Relaxed crystal structures

KAsO2 (Pbcm), relaxed in PBE:
{"group": "Pbcm", "cell": {"a": 7.569, "b": 7.543, "c": 5.507}, "sites": [["K", "4d", 0.1341, 0.0928, 0.25], ["As", "4d", 0.3416, 0.6241, 0.25], ["O", "4c", 0.7712, 0.25, 0], ["O", "4d", 0.2057, 0.443, 0.25]]}

KBiHf2O6 (R3), relaxed in PBE:
{"group": "R3", "cell": {"a": 5.842, "c": 14.673}, "sites": [["K", "3a", 0, 0, 0.768], ["Bi", "3a", 0, 0, 0.3041], ["Hf", "3a", 0, 0, 0.0087], ["Hf", "3a", 0, 0, 0.5203], ["O", "9b", 0.1418, 0.3544, 0.0811], ["O", "9b", 0.6653, 0.9011, 0.5909]]}

KTaO3 (Fd-3m), relaxed in PBE:
{"group": "Fd-3m", "origin": 2, "cell": {"a": 10.669}, "sites": [["K", "16d", 0.5, 0.5, 0.5], ["Ta", "16c", 0, 0, 0], ["O", "48f", 0.3131, 0.125, 0.125]]}

KLu3O5 (Cmcm), relaxed in PBE:
{"group": "Cmcm", "cell": {"a": 3.305, "b": 11.105, "c": 14.585}, "sites": [["K", "4c", 0, 0.5135, 0.25], ["Lu", "4a", 0, 0, 0], ["Lu", "8f", 0, 0.2615, 0.1163], ["O", "4c", 0, 0.1998, 0.25], ["O", "8f", 0, 0.3695, 0.5489], ["O", "8f", 0, 0.1135, 0.6227]]}

KLuHf2O6 (P-3m1), relaxed in PBE:
{"group": "P-3m1", "cell": {"a": 3.523, "c": 12.3}, "sites": [["K", "1b", 0, 0, 0.5], ["Lu", "1a", 0, 0, 0], ["Hf", "2d", "1/3", "2/3", 0.2476], ["O", "2d", "1/3", "2/3", 0.0794], ["O", "2c", 0, 0, 0.2079], ["O", "2d", "2/3", "1/3", 0.3431]]}

KBiHf2O6 (Pmn21), relaxed in PBE:
{"group": "Pmn2_1", "cell": {"a": 8.194, "b": 5.939, "c": 5.909}, "sites": [["K", "2a", 0, 0.2431, 0.51], ["Bi", "2a", 0, 0.8337, 0.9836], ["Hf", "4b", 0.2551, 0.2683, 0.0085], ["O", "2a", 0, 0.1995, 0.066], ["O", "2a", 0, 0.7673, 0.4408], ["O", "4b", 0.2069, -0.0257, 0.7912], ["O", "4b", 0.2213, 0.4958, 0.7576]]}

KLuHf2O6 (Pmc21), relaxed in PBE:
{"group": "Pmc2_1", "cell": {"a": 8.235, "b": 5.571, "c": 5.758}, "sites": [["Lu", "2a", 0, 0.7498, 0.075], ["K", "2b", 0.5, 0.7538, 0.9875], ["Hf", "4c", 0.2493, 0.7565, 0.5111], ["O", "2a", 0, 0.8602, 0.461], ["O", "2b", 0.5, 0.7161, 0.5148], ["O", "4c", 0.1757, 0.4511, 0.3009], ["O", "4c", 0.2517, 0.0718, 0.6877]]}

KLuHf2O6 (Pmn21), relaxed in PBE:
{"group": "Pmn2_1", "cell": {"a": 8.022, "b": 5.852, "c": 5.632}, "sites": [["K", "2a", 0, 0.2653, 0.505], ["Lu", "2a", 0, 0.817, 0.9701], ["Hf", "4b", 0.2502, 0.2601, -0.0014], ["O", "2a", 0, 0.2031, 0.061], ["O", "2a", 0, 0.7339, 0.3579], ["O", "4b", 0.2032, 0.0037, 0.7483], ["O", "4b", 0.1861, 0.5572, 0.8142]]}

KLuHf2O6 (P21/m), relaxed in PBE:
{"group": "P2_1/m", "cell": {"a": 5.837, "b": 8.002, "c": 5.664, "beta": 89.77}, "sites": [["Lu", "2e", 0.0584, 0.25, 0.9773], ["K", "2e", 0.5375, 0.25, 0.5078], ["Hf", "2b", 0.5, 0, 0], ["Hf", "2c", 0, 0, 0.5], ["O", "2e", 0.4379, 0.25, 0.0779], ["O", "2e", 0.9975, 0.25, 0.3713], ["O", "4f", 0.2675, 0.0511, 0.7295], ["O", "4f", 0.805, 0.0611, 0.8063]]}

KHf3O5N (Pmc21), relaxed in PBE:
{"group": "Pmc2_1", "cell": {"a": 8.245, "b": 5.496, "c": 5.712}, "sites": [["Hf", "2a", 0, 0.7868, 0.09], ["K", "2b", 0.5, 0.7556, 0.9986], ["Hf", "4c", 0.2453, 0.7514, 0.5285], ["N", "2a", 0, 0.8695, 0.4595], ["O", "2b", 0.5, 0.7217, 0.5262], ["O", "4c", 0.1735, 0.4267, 0.3423], ["O", "4c", 0.249, 0.0871, 0.6897]]}

K3Ta3O6(BO3)2 (P-62m), relaxed in PBE:
{"group": "P-62m", "cell": {"a": 8.88, "c": 3.941}, "sites": [["K", "3f", 0.5961, 0, 0], ["Ta", "3g", 0.2464, 0, 0.5], ["B", "2d", "1/3", "2/3", 0.5], ["O", "3f", 0.2629, 0, 0], ["O", "3g", 0.821, 0, 0.5], ["O", "6k", 0.5031, 0.1885, 0.5]]}
